Relaxed structures from a DFT study of these cases:
- dimethylbis(methylcyclopentadienyl)hafnium adsorbed on a full inhibitor layer of butanethiol (bound by BuSH + OH* → C4H9S* + H2O; 3.3 per nm²) on amorphous HfO2 with 6.7 OH per nm²
- the reaction [C4H9S]* + Hf(MeCp)2Me2 → Me* + [C4H9S]Hf(MeCp)2Me (Hf(MeCp)2Me2 = dimethylbis(methylcyclopentadienyl)hafnium) at a full inhibitor layer of butanethiol (bound by BuSH + OH* → C4H9S* + H2O; 3.3 per nm²) on amorphous HfO2 with 6.7 OH per nm²
- the reaction O-H* + Hf(MeCp)2Me2 → O-Hf(MeCp)2Me* + CH4 (Hf(MeCp)2Me2 = dimethylbis(methylcyclopentadienyl)hafnium) at a full inhibitor layer of butanethiol (bound by BuSH + OH* → C4H9S* + H2O; 3.3 per nm²) on amorphous HfO2 with 6.7 OH per nm²
- the reaction O-H* + Hf(MeCp)2Me2 → O-Hf(MeCp)Me2* + MeCpH (Hf(MeCp)2Me2 = dimethylbis(methylcyclopentadienyl)hafnium) at a full inhibitor layer of butanethiol (bound by BuSH + OH* → C4H9S* + H2O; 3.3 per nm²) on amorphous HfO2 with 6.7 OH per nm²
- dimethylbis(methylcyclopentadienyl)hafnium adsorbed on a full inhibitor layer of butanethiol (bound by BuSH + OH* → C4H9S* + H2O; 3.3 per nm²), less one molecule per cell, on amorphous HfO2 with 6.7 OH per nm²
- the reaction O-H* + Hf(MeCp)2Me2 → O-Hf(MeCp)2Me* + CH4 (Hf(MeCp)2Me2 = dimethylbis(methylcyclopentadienyl)hafnium) at a full inhibitor layer of butanethiol (bound by BuSH + OH* → C4H9S* + H2O; 3.3 per nm²), less one molecule per cell, on amorphous HfO2 with 6.7 OH per nm²
- the reaction [C4H9S]* + Hf(MeCp)2Me2 → Me* + [C4H9S]Hf(MeCp)2Me (Hf(MeCp)2Me2 = dimethylbis(methylcyclopentadienyl)hafnium) at a full inhibitor layer of butanethiol (bound by BuSH + OH* → C4H9S* + H2O; 3.3 per nm²), less one molecule per cell, on amorphous HfO2 with 6.7 OH per nm²
- the reaction O-H* + Hf(MeCp)2Me2 → O-Hf(MeCp)Me2* + MeCpH (Hf(MeCp)2Me2 = dimethylbis(methylcyclopentadienyl)hafnium) at a full inhibitor layer of butanethiol (bound by BuSH + OH* → C4H9S* + H2O; 3.3 per nm²), less one molecule per cell, on amorphous HfO2 with 6.7 OH per nm²

They can include metastable forms and reference structures, such as a clean host or a free molecule. Learned potentials proposed many of the starting structures, and made any amorphous part.

A slab (C16H46Hf28O59S4), relaxed in r2SCAN+rVV10 with the first 49 atoms held:
153
Lattice="11.0452 0 0 -0.3012 10.8186 0 0 0 30" pbc="T T F"
H 3.936 6.808 6
O 4.147 7.473 6.655
H 0.503 1.544 7.021
H 2.618 3.776 7.005
O 1.034 0.885 7.479
O 1.971 3.436 7.627
H 6.892 8.544 7.691
O 1.544 9.102 7.87
O 9.528 8.735 8.066
Hf 3.057 7.979 8.209
H 4.377 10.627 8.22
O 2.018 6.307 8.3
O 4.565 9.685 8.312
O 6.901 8.257 8.61
Hf -0.088 9.996 8.559
O 10.165 4.413 8.75
Hf 2.333 1.742 8.914
O 4.261 1.958 8.916
Hf 1.026 4.792 8.981
H 6.879 6.044 8.958
O 9.872 0.572 9.287
O 6.962 5.309 9.578
O 7.571 2.533 9.751
Hf 8.725 8.243 9.782
O 1.72 0.124 9.932
Hf 5.617 9.168 10.042
O 1.548 3.061 10.13
Hf 8.717 4.309 10.109
O 3.958 7.954 10.117
Hf 5.618 2.347 10.356
O 9.403 6.454 10.389
O 10.53 9.066 10.431
O 5.564 0.263 10.567
Hf 8.797 1.012 10.78
O 7.66 9.826 10.836
O 0.983 5.385 10.872
O 5.046 4.194 10.951
O 6.887 7.56 10.973
O 9.74 2.813 11.216
Hf 6.206 5.764 11.69
O 1.466 8.172 11.661
Hf 0.733 10.249 11.7
Hf -0.152 6.857 11.828
Hf 0.517 3.438 11.92
O 7.726 4.499 11.956
O 4.279 2.079 12.061
O 6.846 1.814 12.203
Hf 3.387 7.977 12.179
O 5.192 9.052 12.168
O 9.964 0.189 12.263
O 1.003 1.499 12.357
O 4.177 6.149 12.358
O 10.277 5.03 12.603
O 2.801 10.186 12.587
Hf 5.133 0.317 12.681
Hf 7.378 8.715 12.737
Hf 4.021 3.963 12.801
O 9.395 8.116 12.8
O 2.036 4.133 13.186
O 6.818 6.871 13.402
O 6.661 10.447 13.545
Hf 7.375 3.181 13.602
O 5.772 4.39 13.616
O 0.423 9.894 13.71
O 0.4 6.844 13.899
Hf 10.773 1.071 13.993
O 8.831 1.791 14.293
O -0.033 3.139 14.257
O 3.046 8.069 14.261
O 3.783 2.77 14.533
O 4.417 0.156 14.642
Hf 10.281 5.123 14.582
Hf 10.136 8.611 14.744
Hf 2.228 10.081 14.736
O 8.281 4.739 14.812
O 7.899 8.705 14.92
O 6.45 1.92 15.046
O 1.57 1.162 15.055
Hf 1.924 3.313 15.145
Hf 7.874 0.249 15.164
H 4.912 7.562 15.226
Hf 7.512 6.658 15.269
O 3.307 5.207 15.424
Hf 1.894 6.819 15.399
O 9.575 10.536 15.354
O 9.523 6.828 15.591
O 0.826 5.028 15.838
O 0.918 8.585 15.821
O 5.499 7.104 15.855
Hf 4.61 1.708 15.993
O 5.33 3.596 16.821
H 6.293 3.562 16.807
O 2.847 2.683 16.947
Hf 4.541 5.544 16.911
O 3.034 7.08 17.14
H 8.103 3.824 17.151
S 3.066 10.407 17.214
S 6.728 0.526 17.419
H 0.678 10.617 17.364
H 10.411 3.06 17.456
H 3.157 7.976 17.5
H 2.957 3.281 17.717
H 9.931 5.495 17.71
S 7.091 5.941 17.746
H 9.728 9.604 17.869
H 6.955 9.082 18.039
C 8.096 4.436 18.061
C 1.476 10.626 18.107
H 10.305 7.962 18.181
C 10.433 3.534 18.449
C 9.535 4.772 18.429
H 5.282 9.513 18.421
C 6.317 9.854 18.474
H 1.797 0.795 18.568
H 0.42 3.863 18.605
H 1.547 8.554 18.673
C 9.924 8.87 18.657
H 7.594 3.874 18.85
H 8.971 8.619 19.123
C 1.298 9.514 19.133
H 5.179 3.142 19.235
S 3.597 4.986 19.163
H 9.068 2.062 19.303
H 9.556 5.266 19.407
H 10.773 1.69 19.529
C 10.048 2.504 19.503
C -0.124 9.395 19.685
H 3.525 1.358 19.942
H 2.014 9.665 19.948
C 6.726 10.148 19.906
H 7.768 10.486 19.927
H 2.303 2.616 20.049
C 4.775 3.832 19.98
H 10.579 10.358 20.08
H 6.423 0.157 20.297
H 7.055 8.063 20.327
H 5.6 4.438 20.36
H 10.019 2.956 20.499
H -0.097 8.709 20.538
C 3.055 2.073 20.631
C 6.56 8.92 20.796
H 5.498 8.659 20.854
C 4.11 3.059 21.11
H 1.598 0.657 21.412
H 4.892 2.515 21.656
C 2.378 1.331 21.774
H 3.664 3.763 21.821
C 7.122 9.141 22.193
H 8.193 9.356 22.151
H 3.098 0.734 22.341
H 1.911 2.034 22.468
H 6.635 9.988 22.684
H 6.982 8.263 22.826

A slab (C30H66Hf29O59S4), relaxed in r2SCAN+rVV10 with the first 49 atoms held:
188
Lattice="11.0452 0 0 -0.3012 10.8186 0 0 0 35" pbc="T T F"
H 3.936 6.808 6
O 4.147 7.473 6.655
H 0.503 1.544 7.021
H 2.618 3.776 7.005
O 1.034 0.885 7.479
O 1.971 3.436 7.627
H 6.892 8.544 7.691
O 1.544 9.102 7.869
O 9.528 8.735 8.066
Hf 3.057 7.979 8.209
H 4.377 10.627 8.22
O 2.018 6.307 8.3
O 4.565 9.685 8.311
O 6.901 8.257 8.61
Hf -0.088 9.996 8.559
O 10.165 4.413 8.75
Hf 2.333 1.742 8.914
O 4.261 1.958 8.916
Hf 1.026 4.792 8.981
H 6.879 6.044 8.958
O 9.872 0.572 9.287
O 6.962 5.309 9.578
O 7.571 2.533 9.751
Hf 8.725 8.243 9.782
O 1.72 0.124 9.932
Hf 5.617 9.168 10.042
O 1.548 3.061 10.13
Hf 8.717 4.309 10.109
O 3.958 7.954 10.117
Hf 5.618 2.347 10.356
O 9.403 6.454 10.389
O 10.53 9.066 10.431
O 5.564 0.263 10.567
Hf 8.797 1.012 10.78
O 7.66 9.826 10.836
O 0.983 5.385 10.872
O 5.046 4.194 10.951
O 6.887 7.56 10.973
O 9.74 2.813 11.216
Hf 6.206 5.764 11.69
O 1.466 8.172 11.661
Hf 0.733 10.249 11.7
Hf -0.152 6.857 11.828
Hf 0.517 3.438 11.92
O 7.726 4.499 11.956
O 4.279 2.079 12.061
O 6.846 1.814 12.203
Hf 3.387 7.977 12.179
O 5.192 9.052 12.168
O 9.97 0.189 12.255
O 1.012 1.498 12.354
O 4.18 6.151 12.368
O 10.273 5.029 12.581
O 2.802 10.178 12.6
Hf 5.125 0.313 12.69
Hf 7.374 8.715 12.743
Hf 4.018 3.966 12.792
O 9.394 8.118 12.801
O 2.038 4.162 13.197
O 6.823 6.868 13.39
Hf 7.366 3.185 13.593
O 5.769 4.39 13.593
O 6.656 10.449 13.557
O 0.422 9.894 13.71
O 0.391 6.834 13.902
Hf 10.774 1.069 13.985
O -0.038 3.136 14.221
O 8.824 1.783 14.294
O 3.039 8.044 14.272
O 3.787 2.824 14.558
Hf 10.268 5.123 14.56
O 4.402 0.176 14.651
Hf 10.138 8.594 14.744
O 8.276 4.743 14.77
Hf 2.21 10.073 14.758
O 7.886 8.69 14.931
O 6.431 1.931 15.031
H 4.87 7.178 14.996
O 1.559 1.163 15.056
Hf 1.911 3.329 15.146
Hf 7.883 0.252 15.172
Hf 7.501 6.631 15.265
O 9.564 10.525 15.335
Hf 1.892 6.773 15.411
O 3.281 5.245 15.589
O 9.522 6.815 15.589
O 5.449 6.913 15.733
O 0.776 4.988 15.84
O 0.924 8.597 15.817
Hf 4.631 1.75 15.988
H 8.112 3.767 16.842
O 2.731 2.624 16.967
O 5.143 3.639 17.041
Hf 4.538 5.715 17.169
H 0.033 10.391 17.249
S 3.264 10.418 17.183
O 2.688 6.875 17.333
S 6.857 0.828 17.448
H 6.009 3.52 17.448
H 10.558 2.755 17.481
H 2.976 3.25 17.653
H 10.082 5.129 17.728
S 7.204 5.839 17.739
C 8.106 4.252 17.819
H 2.755 7.713 17.804
H 5.261 8.305 17.906
H 8.941 9.287 17.86
H 10.261 8.126 18.006
C -0.172 10.184 18.299
C 9.512 4.436 18.355
C 9.857 9.058 18.411
H 2.174 1.011 18.493
C 10.233 3.098 18.472
H 7.56 3.599 18.51
C 4.946 7.506 18.588
C 2.565 0.006 18.656
H 10.762 0.291 18.716
H 6.9 9.589 18.679
H 9.528 2.342 18.83
H 1.427 8.83 18.774
C 6.543 10.587 18.931
C 1.137 9.861 19.005
H 1.101 3.918 19.074
H 4.067 7.908 19.1
H 5.495 10.478 19.225
H 4.441 2.514 19.262
H 9.442 4.905 19.342
H 5.732 7.41 19.34
C 0.372 3.178 19.418
H 3.292 0.046 19.469
H 0.877 2.215 19.509
H 9.572 8.866 19.452
H 8.729 0.42 19.725
S 4.272 4.823 19.823
H 1.331 6.245 19.856
C 7.68 0.384 20.039
H 2.928 2.827 20.093
C 4 3.021 20.124
H 0.985 9.893 20.094
H 7.374 1.426 20.197
H 0.035 3.48 20.414
H 6.968 4.374 20.454
H 10.869 5.993 20.725
C 0.805 6.471 20.787
H 0.644 7.547 20.835
H 2.802 8.386 20.927
H 4.535 8.737 21.014
H 6.95 7.271 21.066
H 7.606 9.4 21.178
H 5.638 2.203 21.266
C 7.263 10.427 21.343
H 3.893 0.441 21.356
C 4.596 2.488 21.428
H 8.398 4.679 21.443
H 1.98 3.861 21.525
C 7.336 4.419 21.481
C 3.692 8.307 21.56
H 6.204 10.353 21.619
H 7.253 3.432 21.932
C 3.841 1.305 22.025
C 1.552 5.99 21.986
C 6.565 6.828 21.973
H 2.777 1.558 22.114
Hf 4.102 6.16 22.085
H 9.42 0.308 22.214
H 4.619 3.287 22.175
C 2.069 4.689 22.208
C 6.608 5.446 22.275
H 3.514 8.927 22.444
C 8.361 0.238 22.477
H 8.009 1.251 22.689
C 1.878 6.759 23.128
C 5.975 7.51 23.063
H 5.827 8.575 23.138
H 5.443 0.615 23.318
H 1.627 7.799 23.264
C 4.394 0.914 23.39
H 7.982 10.476 23.398
C 2.714 4.66 23.466
C 5.959 5.269 23.521
H 3.839 0.082 23.826
H 3.177 3.8 23.924
H 5.846 4.327 24.039
C 2.591 5.95 24.04
C 5.593 6.55 24.021
H 4.343 1.75 24.094
H 2.938 6.248 25.014
H 5.144 6.753 24.979

A slab (C13H40Hf28O59S3), relaxed in r2SCAN+rVV10 with the first 49 atoms held:
143
Lattice="11.0452 0 0 -0.3012 10.8186 0 0 0 35" pbc="T T F"
H 3.936 6.808 6
O 4.147 7.473 6.655
H 0.503 1.544 7.021
H 2.618 3.776 7.005
O 1.034 0.885 7.479
O 1.971 3.436 7.627
H 6.892 8.544 7.691
O 1.544 9.102 7.869
O 9.528 8.735 8.066
Hf 3.057 7.979 8.209
H 4.377 10.627 8.22
O 2.018 6.307 8.3
O 4.565 9.685 8.311
O 6.901 8.257 8.61
Hf -0.088 9.996 8.559
O 10.165 4.413 8.75
Hf 2.333 1.742 8.914
O 4.261 1.958 8.916
Hf 1.026 4.792 8.981
H 6.879 6.044 8.958
O 9.872 0.572 9.287
O 6.962 5.309 9.578
O 7.571 2.533 9.751
Hf 8.725 8.243 9.782
O 1.72 0.124 9.932
Hf 5.617 9.168 10.042
O 1.548 3.061 10.13
Hf 8.717 4.309 10.109
O 3.958 7.954 10.117
Hf 5.618 2.347 10.356
O 9.403 6.454 10.389
O 10.53 9.066 10.431
O 5.564 0.263 10.567
Hf 8.797 1.012 10.78
O 7.66 9.826 10.836
O 0.983 5.385 10.872
O 5.046 4.194 10.951
O 6.887 7.56 10.973
O 9.74 2.813 11.216
Hf 6.206 5.764 11.69
O 1.466 8.172 11.661
Hf 0.733 10.249 11.7
Hf -0.152 6.857 11.828
Hf 0.517 3.438 11.92
O 7.726 4.499 11.956
O 4.279 2.079 12.061
O 6.846 1.814 12.203
Hf 3.387 7.977 12.179
O 5.192 9.052 12.168
O 9.973 0.19 12.259
O 1.012 1.501 12.363
O 4.179 6.15 12.358
O 10.275 5.033 12.604
O 2.802 10.187 12.594
Hf 5.131 0.315 12.684
Hf 7.375 8.709 12.737
Hf 4.03 3.964 12.805
O 9.396 8.119 12.798
O 2.043 4.132 13.175
O 6.811 6.869 13.405
O 6.666 10.447 13.528
Hf 7.39 3.18 13.588
O 5.782 4.384 13.612
O 0.43 9.903 13.713
O 0.392 6.843 13.907
Hf 10.782 1.074 13.995
O -0.026 3.148 14.242
O 8.846 1.793 14.29
O 3.039 8.072 14.268
O 3.79 2.769 14.54
Hf 10.265 5.131 14.588
O 4.424 0.137 14.654
Hf 10.136 8.607 14.741
O 8.268 4.74 14.827
Hf 2.222 10.077 14.751
O 7.888 8.708 14.919
O 6.464 1.9 15.004
Hf 7.886 0.24 15.147
O 1.559 1.176 15.086
Hf 1.926 3.341 15.12
H 4.865 7.465 15.223
Hf 7.489 6.66 15.282
O 3.267 5.208 15.388
Hf 1.898 6.804 15.404
O 9.582 10.53 15.352
O 9.511 6.835 15.6
O 0.92 8.6 15.817
O 0.792 5.014 15.857
O 5.462 7.039 15.865
Hf 4.658 1.709 15.98
H 6.388 3.575 16.638
O 5.435 3.569 16.772
O 2.975 2.861 16.932
Hf 4.524 5.441 16.94
H 8.089 3.86 17.204
O 2.973 7.003 17.172
S 3.079 10.491 17.254
S 6.779 0.502 17.413
H 1.226 0.691 17.519
H 3.007 7.821 17.684
H 5.566 9.123 17.736
H 2.562 2.603 17.761
H 10.212 2.901 17.848
S 7.057 5.972 17.754
H 9.931 5.393 17.919
H 0.715 9.027 18.031
C 8.007 4.454 18.121
C 1.887 0.152 18.203
H 7.244 9.218 18.288
C 6.279 9.729 18.297
H 1.096 4.32 18.533
C 9.407 4.739 18.626
H 9.961 10.667 18.599
C 10.193 3.444 18.804
H 7.43 3.877 18.847
C 0.861 9.779 18.81
H 2.213 0.835 18.994
C 4.04 5.119 19.097
H 9.585 8.246 19.102
C 0.567 3.715 19.272
H 2.989 4.87 19.268
H 1.124 2.789 19.436
C 10.546 10.171 19.383
H 9.672 2.788 19.51
H 4.648 4.306 19.512
H 9.357 5.283 19.575
H 1.482 9.325 19.591
H 4.247 6.011 19.699
C 5.792 9.952 19.717
H 4.903 10.591 19.693
H 4.664 8.138 19.815
C 9.777 8.963 19.906
H 10.977 0.09 20.184
H 0.576 4.267 20.215
H 8.815 9.252 20.333
H 6.556 10.493 20.288
H 6.314 7.962 20.362
C 5.449 8.633 20.398
H 10.343 8.442 20.682
C 4.983 8.817 21.834
H 4.1 9.46 21.879
H 4.724 7.861 22.294
H 5.761 9.282 22.443

A molecule (C17H26HfS), relaxed in r2SCAN+rVV10:
45
C17H26HfS
C -0.371 -3.417 -4.03
C -0.876 -2.114 -3.427
C 0.26 -1.18 -3.028
C -0.21 0.131 -2.411
S -1.098 -0.09 -0.821
H 0.234 -3.233 -4.921
H 0.252 -3.961 -3.317
H -1.195 -4.072 -4.317
H -1.491 -2.321 -2.548
H -1.525 -1.598 -4.143
H 0.922 -1.701 -2.327
H 0.864 -0.947 -3.915
H -0.923 0.619 -3.079
H 0.62 0.824 -2.273
Hf 0.177 0.882 1.054
C 2.253 -0.041 2.141
C 2.036 -0.82 0.983
C 1.731 -2.282 0.931
C 2.227 0.039 -0.134
C 2.55 1.328 0.337
C 2.547 1.287 1.75
H 2.179 -0.401 3.157
H 2.636 -2.856 0.712
H 0.997 -2.506 0.156
H 1.338 -2.641 1.883
H 2.156 -0.263 -1.166
H 2.74 2.199 -0.268
H 2.737 2.12 2.41
C -1.272 1.972 2.797
C -2.185 1.241 1.999
C -3.314 1.802 1.204
C -1.863 -0.131 2.15
C -0.767 -0.247 3.035
C -0.402 1.062 3.44
H -1.243 3.047 2.885
H -4.202 1.913 1.833
H -3.566 1.151 0.367
H -3.069 2.787 0.804
H -2.365 -0.947 1.652
H -0.3 -1.168 3.347
H 0.397 1.32 4.119
C 0.103 3.018 0.354
H -0.919 3.403 0.308
H 0.686 3.709 0.974
H 0.514 3.083 -0.66

A slab (C26H58Hf29O60S3), relaxed in r2SCAN+rVV10 with the first 49 atoms held:
176
Lattice="11.0452 0 0 -0.3012 10.8186 0 0 0 32.5" pbc="T T F"
H 3.936 6.808 6
O 4.147 7.473 6.655
H 0.503 1.544 7.021
H 2.618 3.776 7.005
O 1.034 0.885 7.479
O 1.971 3.436 7.627
H 6.892 8.544 7.691
O 1.544 9.102 7.869
O 9.528 8.735 8.066
Hf 3.057 7.979 8.209
H 4.377 10.627 8.22
O 2.018 6.307 8.3
O 4.565 9.685 8.312
O 6.901 8.257 8.61
Hf -0.088 9.996 8.559
O 10.165 4.413 8.75
Hf 2.333 1.742 8.914
O 4.261 1.958 8.916
Hf 1.026 4.792 8.981
H 6.879 6.044 8.958
O 9.872 0.572 9.287
O 6.962 5.309 9.578
O 7.571 2.533 9.751
Hf 8.725 8.243 9.782
O 1.72 0.124 9.932
Hf 5.617 9.168 10.042
O 1.548 3.061 10.13
Hf 8.717 4.309 10.109
O 3.958 7.954 10.117
Hf 5.618 2.347 10.356
O 9.403 6.454 10.389
O 10.53 9.066 10.431
O 5.564 0.263 10.567
Hf 8.797 1.012 10.78
O 7.66 9.826 10.836
O 0.983 5.385 10.872
O 5.046 4.194 10.951
O 6.887 7.56 10.973
O 9.74 2.813 11.216
Hf 6.206 5.764 11.69
O 1.466 8.172 11.661
Hf 0.733 10.249 11.7
Hf -0.152 6.857 11.828
Hf 0.517 3.438 11.92
O 7.726 4.499 11.956
O 4.279 2.079 12.061
O 6.846 1.814 12.203
Hf 3.387 7.977 12.179
O 5.192 9.052 12.168
O 9.964 0.189 12.264
O 1.003 1.499 12.36
O 4.177 6.15 12.358
O 10.282 5.03 12.608
O 2.8 10.187 12.59
Hf 5.131 0.316 12.682
Hf 7.378 8.717 12.735
Hf 4.024 3.962 12.805
O 9.398 8.116 12.798
O 2.039 4.125 13.186
O 6.817 6.873 13.394
O 6.66 10.448 13.542
Hf 7.381 3.182 13.597
O 5.775 4.389 13.619
O 0.424 9.898 13.71
O 0.404 6.843 13.905
Hf 10.774 1.072 13.995
O 8.838 1.798 14.293
O -0.028 3.141 14.267
O 3.042 8.069 14.265
O 3.791 2.758 14.533
O 4.423 0.141 14.647
Hf 10.286 5.127 14.591
Hf 10.133 8.611 14.741
Hf 2.223 10.081 14.741
O 8.283 4.749 14.796
O 7.897 8.707 14.914
O 6.462 1.919 15.047
O 1.574 1.163 15.061
Hf 1.933 3.312 15.144
Hf 7.876 0.253 15.16
H 4.888 7.523 15.17
Hf 7.503 6.663 15.262
O 3.306 5.21 15.395
Hf 1.895 6.821 15.41
O 9.576 10.535 15.354
O 9.522 6.832 15.599
O 5.474 7.083 15.813
O 0.916 8.594 15.818
O 0.828 5.025 15.857
Hf 4.626 1.696 15.995
H 6.316 3.543 16.754
O 5.356 3.565 16.832
O 2.87 2.694 16.948
Hf 4.533 5.506 16.897
H 8.18 3.919 17.001
O 3.031 7.103 17.16
S 3.068 10.427 17.237
S 6.749 0.441 17.435
H 1.169 0.526 17.43
H 3.149 8.029 17.441
H 5.595 9.017 17.558
H 3.025 3.309 17.691
S 7.074 5.935 17.719
H 10.321 2.899 17.753
C 8.043 4.4 17.975
H 9.979 5.356 18.005
C 1.847 0.069 18.153
H 0.809 8.874 18.155
H 7.237 9.127 18.205
C 6.253 9.603 18.202
H 9.945 10.444 18.485
H 7.449 3.75 18.617
C 9.397 4.649 18.607
O 3.65 4.861 18.571
C 10.155 3.333 18.75
H 2.137 0.843 18.866
H 1.081 4.201 18.899
C 0.884 9.712 18.853
H 2.969 5.389 18.994
H 9.531 2.616 19.295
H 9.686 8.075 19.263
C 10.526 10.076 19.339
C 0.439 3.517 19.46
H 4.684 7.785 19.49
H 0.973 2.571 19.564
H 9.257 5.103 19.594
C 5.689 9.681 19.609
H 4.772 10.28 19.595
H 5.564 2.478 19.731
H 1.502 9.38 19.697
H 10.883 0.091 20.049
C 9.806 8.894 19.978
H 6.301 7.689 20.155
C 5.387 8.292 20.166
H 3.282 3.107 20.323
H 5.582 5.096 20.309
H 8.81 9.175 20.332
H 6.397 10.199 20.265
C 6.188 2.959 20.471
H 0.3 3.929 20.463
C 6.204 4.348 20.778
H 10.363 8.507 20.835
H 3.328 0.437 21.117
H 7.387 1.276 21.298
C 7.164 2.331 21.275
C 3.188 3.216 21.392
H 8.362 6.363 21.644
C 4.802 8.34 21.57
H 3.864 8.899 21.586
H 3.42 5.418 21.655
H 1.696 0.551 21.776
C 7.195 4.578 21.763
C 2.753 0.737 21.996
H 4.6 7.338 21.956
C 7.764 3.321 22.082
C 3.266 4.445 22.096
C 2.972 2.177 22.324
C 7.624 5.9 22.308
H 5.487 8.829 22.267
H 6.787 6.593 22.398
Hf 5.287 3.162 22.742
H 3.04 0.09 22.825
H 5.509 0.305 22.808
H 8.519 3.153 22.837
H 8.081 5.793 23.291
C 5.662 1.1 23.546
C 3.098 4.166 23.472
C 2.934 2.771 23.611
H 6.7 1.018 23.886
H 3.124 4.886 24.275
H 5.013 0.873 24.398
H 2.818 2.236 24.543
H 5.746 5.388 24.51
C 5.89 4.303 24.573
H 6.943 4.135 24.821
H 5.291 3.959 25.425

A slab (C26H58Hf29O60S3), relaxed in r2SCAN+rVV10 with the first 49 atoms held:
176
Lattice="11.0452 0 0 -0.3012 10.8186 0 0 0 32.5" pbc="T T F"
H 3.936 6.808 6
O 4.147 7.473 6.655
H 0.503 1.544 7.021
H 2.618 3.776 7.005
O 1.034 0.885 7.479
O 1.971 3.436 7.627
H 6.892 8.544 7.691
O 1.544 9.102 7.869
O 9.528 8.735 8.066
Hf 3.057 7.979 8.209
H 4.377 10.627 8.22
O 2.018 6.307 8.3
O 4.565 9.685 8.312
O 6.901 8.257 8.61
Hf -0.088 9.996 8.559
O 10.165 4.413 8.75
Hf 2.333 1.742 8.914
O 4.261 1.958 8.916
Hf 1.026 4.792 8.981
H 6.879 6.044 8.958
O 9.872 0.572 9.287
O 6.962 5.309 9.578
O 7.571 2.533 9.751
Hf 8.725 8.243 9.782
O 1.72 0.124 9.932
Hf 5.617 9.168 10.042
O 1.548 3.061 10.13
Hf 8.717 4.309 10.109
O 3.958 7.954 10.117
Hf 5.618 2.347 10.356
O 9.403 6.454 10.389
O 10.53 9.066 10.431
O 5.564 0.263 10.567
Hf 8.797 1.012 10.78
O 7.66 9.826 10.836
O 0.983 5.385 10.872
O 5.046 4.194 10.951
O 6.887 7.56 10.973
O 9.74 2.813 11.216
Hf 6.206 5.764 11.69
O 1.466 8.172 11.661
Hf 0.733 10.249 11.7
Hf -0.152 6.857 11.828
Hf 0.517 3.438 11.92
O 7.726 4.499 11.956
O 4.279 2.079 12.061
O 6.846 1.814 12.203
Hf 3.387 7.977 12.179
O 5.192 9.052 12.168
O 9.967 0.189 12.263
O 1.004 1.5 12.361
O 4.177 6.15 12.357
O 10.282 5.031 12.61
O 2.801 10.186 12.589
Hf 5.13 0.316 12.682
Hf 7.377 8.716 12.734
Hf 4.024 3.962 12.805
O 9.398 8.116 12.797
O 2.039 4.126 13.185
O 6.815 6.874 13.397
O 6.66 10.448 13.537
Hf 7.381 3.182 13.598
O 5.775 4.389 13.618
O 0.428 9.898 13.711
O 0.401 6.844 13.906
Hf 10.778 1.073 13.995
O 8.841 1.797 14.285
O -0.026 3.142 14.269
O 3.043 8.07 14.265
O 3.791 2.761 14.533
O 4.421 0.144 14.646
Hf 10.283 5.128 14.592
Hf 10.135 8.61 14.739
Hf 2.226 10.082 14.744
O 8.28 4.751 14.8
O 7.899 8.709 14.912
O 6.462 1.916 15.044
O 1.576 1.163 15.065
Hf 1.933 3.314 15.145
Hf 7.883 0.249 15.152
H 4.887 7.544 15.188
Hf 7.5 6.668 15.267
O 3.307 5.211 15.391
Hf 1.895 6.822 15.408
O 9.581 10.534 15.352
O 9.52 6.834 15.602
O 5.472 7.095 15.825
O 0.919 8.596 15.818
O 0.828 5.026 15.856
Hf 4.627 1.7 15.994
H 6.324 3.544 16.763
O 5.363 3.568 16.83
O 2.874 2.698 16.947
Hf 4.531 5.505 16.896
H 8.199 3.959 17.018
O 3.022 7.095 17.162
S 3.089 10.431 17.248
S 6.77 0.458 17.413
H 1.197 0.554 17.463
H 3.134 8.018 17.456
H 3.025 3.311 17.694
S 7.062 5.956 17.731
H 10.327 2.97 17.76
H 5.575 9.096 17.855
C 8.045 4.432 17.993
H 9.956 5.427 18.054
H 0.724 8.93 18.126
H 7.322 9.15 18.135
C 1.875 0.078 18.174
C 6.38 9.677 18.307
H 7.452 3.77 18.623
C 9.388 4.697 18.642
O 3.651 4.846 18.567
H 9.976 10.55 18.743
C 10.178 3.398 18.762
H 2.176 0.835 18.901
H 1.078 4.319 18.853
C 0.91 9.717 18.861
H 2.977 5.382 18.993
H 9.585 2.665 19.321
H 4.673 7.538 19.276
C 0.477 3.612 19.432
H 1.043 2.683 19.512
H 9.693 8.169 19.471
C 10.634 10.124 19.511
H 9.231 5.131 19.635
H 1.582 9.298 19.619
H 6.043 2.119 19.824
C 6.158 9.898 19.793
H 5.245 10.488 19.935
H 0.068 0.11 20.237
H 3.48 2.615 20.176
H 5.432 4.696 20.201
C 9.944 8.951 20.194
H 6.983 10.505 20.179
C 4.765 7.826 20.326
H 6.913 7.953 20.341
H 0.36 4.014 20.442
C 6.47 2.767 20.576
H 3.89 8.429 20.58
C 6.056 8.592 20.582
H 9.021 9.256 20.69
C 6.156 4.136 20.773
H 4.729 6.908 20.917
H 3.248 10.804 20.893
H 10.593 8.502 20.951
C 3.3 2.716 21.237
C 7.467 2.413 21.517
H 3.305 4.932 21.505
H 7.917 1.438 21.632
H 6.131 8.824 21.649
H 1.694 10.716 21.716
C 3.038 0.207 21.832
C 6.948 4.607 21.844
C 3.209 3.947 21.939
C 3.114 1.661 22.159
C 7.768 3.546 22.306
H 6.929 5.605 22.259
H 5.874 0.086 22.639
H 3.179 10.409 22.616
Hf 5.296 2.881 22.721
H 9.806 3.652 22.941
C 2.97 3.652 23.299
C 5.842 0.828 23.445
C 2.933 2.248 23.437
C 8.804 3.623 23.378
H 6.84 0.84 23.898
H 8.765 2.757 24.041
H 8.68 4.518 23.985
H 2.873 4.37 24.098
H 5.142 0.456 24.201
H 2.804 1.704 24.362
H 5.433 5.038 24.619
C 5.63 3.96 24.655
H 6.661 3.839 25
H 4.977 3.545 25.431
